Relaxed structures: P-6m2 WC(11-20) on Pnma NiSi(001)

6 cells of WC(11-20) on 5 of NiSi(001), with [1-100] along [100]; the film is strained by +1.5% and −2.1% in the plane and +0.2% along its normal. The learned potential PET-MAD placed the film on the substrate, for up to three pairs of terminations. DFT then relaxed up to 6 Å on each side of the interface, with the rest of the substrate held and the rest of the film rigid, and the same atoms of each slab alone.

The interface (48 C, 50 Ni, 50 Si and 48 W atoms), relaxed in r2SCAN+rVV10:
196
Lattice="0 5.109 0 -16.6426 0 0 0 0 38.4" pbc="T T F"
Si -14.145 0.936 7.198
Si -10.816 0.936 7.198
Si -7.488 0.936 7.198
Si -4.159 0.936 7.198
Si -0.831 0.936 7.198
Ni -15.811 2.421 7.615
Ni -12.482 2.421 7.615
Ni -9.154 2.421 7.615
Ni -5.825 2.421 7.615
Ni -2.497 2.421 7.615
Ni -15.81 5.022 8.277
Ni -12.481 5.022 8.277
Ni -9.153 5.022 8.277
Ni -5.824 5.022 8.277
Ni -2.496 5.022 8.277
Si -14.146 3.463 8.753
Si -10.818 3.463 8.753
Si -7.489 3.463 8.753
Si -4.161 3.463 8.753
Si -0.832 3.463 8.753
Si -15.81 1.612 9.77
Si -12.482 1.612 9.77
Si -9.153 1.612 9.77
Si -5.825 1.612 9.77
Si -2.496 1.612 9.77
Ni -14.146 0.024 10.325
Ni -10.818 0.024 10.325
Ni -7.489 0.024 10.325
Ni -4.161 0.024 10.325
Ni -0.832 0.024 10.325
Ni -14.146 2.599 10.986
Ni -10.818 2.599 10.986
Ni -7.489 2.599 10.986
Ni -4.161 2.599 10.986
Ni -0.832 2.599 10.986
Si -15.81 4.193 11.582
Si -12.481 4.193 11.582
Si -9.153 4.193 11.582
Si -5.824 4.193 11.582
Si -2.496 4.193 11.582
Si -14.146 0.914 12.497
Si -10.818 0.914 12.497
Si -7.489 0.914 12.497
Si -4.161 0.914 12.497
Si -0.832 0.914 12.497
Ni -15.81 2.513 13.085
Ni -12.482 2.513 13.085
Ni -9.153 2.513 13.085
Ni -5.825 2.513 13.085
Ni -2.496 2.513 13.085
Ni -15.81 5.068 13.768
Ni -12.482 5.068 13.768
Ni -9.153 5.068 13.768
Ni -5.825 5.068 13.768
Ni -2.496 5.068 13.768
Si -14.146 3.469 14.357
Si -10.818 3.469 14.357
Si -7.489 3.469 14.357
Si -4.161 3.469 14.357
Si -0.832 3.469 14.357
Si -15.804 1.632 15.288
Si -12.482 1.63 15.305
Si -9.16 1.632 15.288
Si -5.835 1.639 15.279
Si -2.487 1.639 15.279
Ni -4.161 0.05 15.841
Ni -14.145 0.026 15.914
Ni -10.819 0.026 15.914
Ni -7.488 0.039 15.875
Ni -0.834 0.039 15.875
Ni -4.161 2.622 16.541
Ni -14.162 2.577 16.559
Ni -10.802 2.577 16.559
Ni -7.488 2.609 16.555
Ni -0.834 2.609 16.555
Si -5.811 4.176 17.146
Si -2.511 4.176 17.145
Si -15.819 4.166 17.185
Si -12.482 4.155 17.17
Si -9.145 4.166 17.185
Si -4.161 0.953 18.003
Si -7.41 0.968 18.056
Si -0.911 0.967 18.056
Si -14.194 0.945 18.16
Si -10.771 0.945 18.16
Ni -12.482 2.49 18.664
Ni -15.936 2.523 18.794
Ni -9.029 2.523 18.794
Ni -5.716 2.542 18.799
Ni -2.605 2.542 18.799
Ni -5.772 0.002 19.247
Ni -2.549 0.002 19.247
Ni -12.482 4.988 19.304
Ni -15.949 5.084 19.259
Ni -9.015 5.083 19.259
Si -7.415 3.674 20
Si -0.907 3.674 20
Si -4.161 3.764 20.044
Si -14.122 3.388 20.073
Si -10.842 3.387 20.074
W -6.964 1.446 21.13
W -4.16 1.437 21.105
W -1.356 1.446 21.129
W -15.229 1.458 21.247
W -9.733 1.458 21.247
C -16.614 4.93 21.205
C -13.818 4.927 21.202
C -11.145 4.927 21.202
C -8.348 4.93 21.206
C -5.538 4.933 21.194
C -2.782 4.932 21.194
W -12.481 1.502 21.265
C -16.627 2.31 22.616
C -8.335 2.31 22.616
C -5.56 2.293 22.563
C -2.759 2.293 22.563
W -15.235 4.018 22.617
W -9.727 4.018 22.617
W -6.948 4 22.586
W -4.16 3.988 22.587
W -1.371 4 22.586
C -13.863 2.32 22.687
C -11.099 2.32 22.687
W -12.481 4.03 22.66
W -6.934 1.449 24.045
W -4.16 1.446 24.03
W -1.386 1.449 24.045
C -5.549 4.854 24.032
C -2.771 4.854 24.032
W -15.256 1.452 24.089
W -12.481 1.458 24.106
W -9.706 1.452 24.089
C -13.871 4.867 24.087
C -11.092 4.867 24.087
C -8.32 4.858 24.052
C 0.001 4.858 24.052
C -13.873 2.307 25.541
C -11.089 2.307 25.541
C -8.31 2.303 25.521
C -5.543 2.3 25.505
C -2.776 2.3 25.505
C -0.009 2.303 25.521
W -15.259 4.001 25.519
W -12.481 4.002 25.531
W -9.704 4.001 25.519
W -6.931 3.999 25.502
W -4.16 3.997 25.498
W -1.389 3.999 25.502
W -15.254 1.44 26.97
W -12.48 1.44 26.97
W -9.706 1.44 26.97
W -6.932 1.44 26.97
W -4.159 1.44 26.97
W -1.385 1.44 26.97
C -13.87 4.847 26.968
C -11.096 4.847 26.968
C -8.322 4.847 26.968
C -5.549 4.847 26.968
C -2.775 4.847 26.968
C -0.001 4.847 26.968
C -13.87 2.293 28.417
C -11.096 2.293 28.417
C -8.322 2.293 28.417
C -5.548 2.293 28.417
C -2.775 2.293 28.417
C -0.001 2.293 28.417
W -15.255 4.006 28.419
W -12.481 4.006 28.419
W -9.707 4.006 28.419
W -6.933 4.006 28.419
W -4.16 4.006 28.419
W -1.386 4.006 28.419
W -15.254 1.449 29.918
W -12.48 1.449 29.918
W -9.706 1.449 29.918
W -6.933 1.449 29.918
W -4.159 1.449 29.918
W -1.385 1.449 29.918
C -13.869 4.86 29.89
C -11.095 4.86 29.89
C -8.322 4.86 29.89
C -5.548 4.86 29.89
C -2.774 4.86 29.89
C 0 4.86 29.89
C -13.867 2.421 31.18
C -11.094 2.421 31.18
C -8.32 2.421 31.18
C -5.546 2.421 31.18
C -2.772 2.421 31.18
C 0.001 2.421 31.18
W -15.255 3.898 31.221
W -12.482 3.898 31.221
W -9.708 3.898 31.221
W -6.934 3.898 31.221
W -4.16 3.898 31.221
W -1.387 3.898 31.221

The strained slab of P-6m2 WC(11-20) alone (48 C and 48 W atoms), relaxed in r2SCAN+rVV10:
96
Lattice="0 5.109 0 -16.6426 0 0 0 0 23.04" pbc="T T F"
W -15.255 1.371 6.537
W -12.481 1.371 6.537
W -9.708 1.371 6.537
W -6.934 1.371 6.537
W -4.16 1.371 6.537
W -1.386 1.371 6.537
C -13.868 5 6.593
C -11.094 5 6.593
C -8.321 5 6.593
C -5.547 5 6.593
C -2.773 5 6.593
C 0.001 5 6.593
C -13.868 2.34 7.888
C -11.094 2.34 7.888
C -8.321 2.34 7.888
C -5.547 2.34 7.888
C -2.773 2.34 7.888
C 0 2.34 7.888
W -15.255 4.024 7.887
W -12.481 4.024 7.887
W -9.708 4.024 7.887
W -6.934 4.024 7.887
W -4.16 4.024 7.887
W -1.386 4.024 7.887
W -15.255 1.472 9.351
W -12.481 1.472 9.351
W -9.707 1.472 9.351
W -6.934 1.472 9.351
W -4.16 1.472 9.351
W -1.386 1.472 9.351
C -13.868 4.877 9.353
C -11.095 4.877 9.353
C -8.321 4.877 9.353
C -5.547 4.877 9.353
C -2.773 4.877 9.353
C 0 4.877 9.353
C -13.868 2.323 10.807
C -11.094 2.323 10.807
C -8.321 2.323 10.807
C -5.547 2.323 10.807
C -2.773 2.323 10.807
C 0.001 2.323 10.807
W -15.255 4.017 10.798
W -12.482 4.017 10.798
W -9.708 4.017 10.798
W -6.934 4.017 10.798
W -4.16 4.017 10.798
W -1.387 4.017 10.798
W -15.254 1.465 12.254
W -12.48 1.465 12.254
W -9.706 1.465 12.254
W -6.933 1.465 12.254
W -4.159 1.465 12.254
W -1.385 1.465 12.254
C -13.87 4.871 12.253
C -11.097 4.871 12.253
C -8.323 4.871 12.253
C -5.549 4.871 12.253
C -2.775 4.871 12.253
C -0.002 4.871 12.253
C -13.87 2.317 13.702
C -11.096 2.317 13.702
C -8.322 2.317 13.702
C -5.549 2.317 13.702
C -2.775 2.317 13.702
C -0.001 2.317 13.702
W -15.255 4.03 13.704
W -12.481 4.03 13.704
W -9.708 4.03 13.704
W -6.934 4.03 13.704
W -4.16 4.03 13.704
W -1.386 4.03 13.704
W -15.254 1.474 15.202
W -12.48 1.474 15.202
W -9.707 1.474 15.202
W -6.933 1.474 15.202
W -4.159 1.474 15.202
W -1.385 1.474 15.202
C -13.869 4.885 15.175
C -11.095 4.885 15.175
C -8.322 4.885 15.175
C -5.548 4.885 15.175
C -2.774 4.885 15.175
C -0.001 4.885 15.175
C -13.868 2.445 16.464
C -11.094 2.445 16.464
C -8.32 2.445 16.464
C -5.546 2.445 16.464
C -2.773 2.445 16.464
C 0.001 2.445 16.464
W -15.256 3.923 16.505
W -12.482 3.923 16.505
W -9.708 3.923 16.505
W -6.934 3.923 16.505
W -4.161 3.923 16.505
W -1.387 3.923 16.505
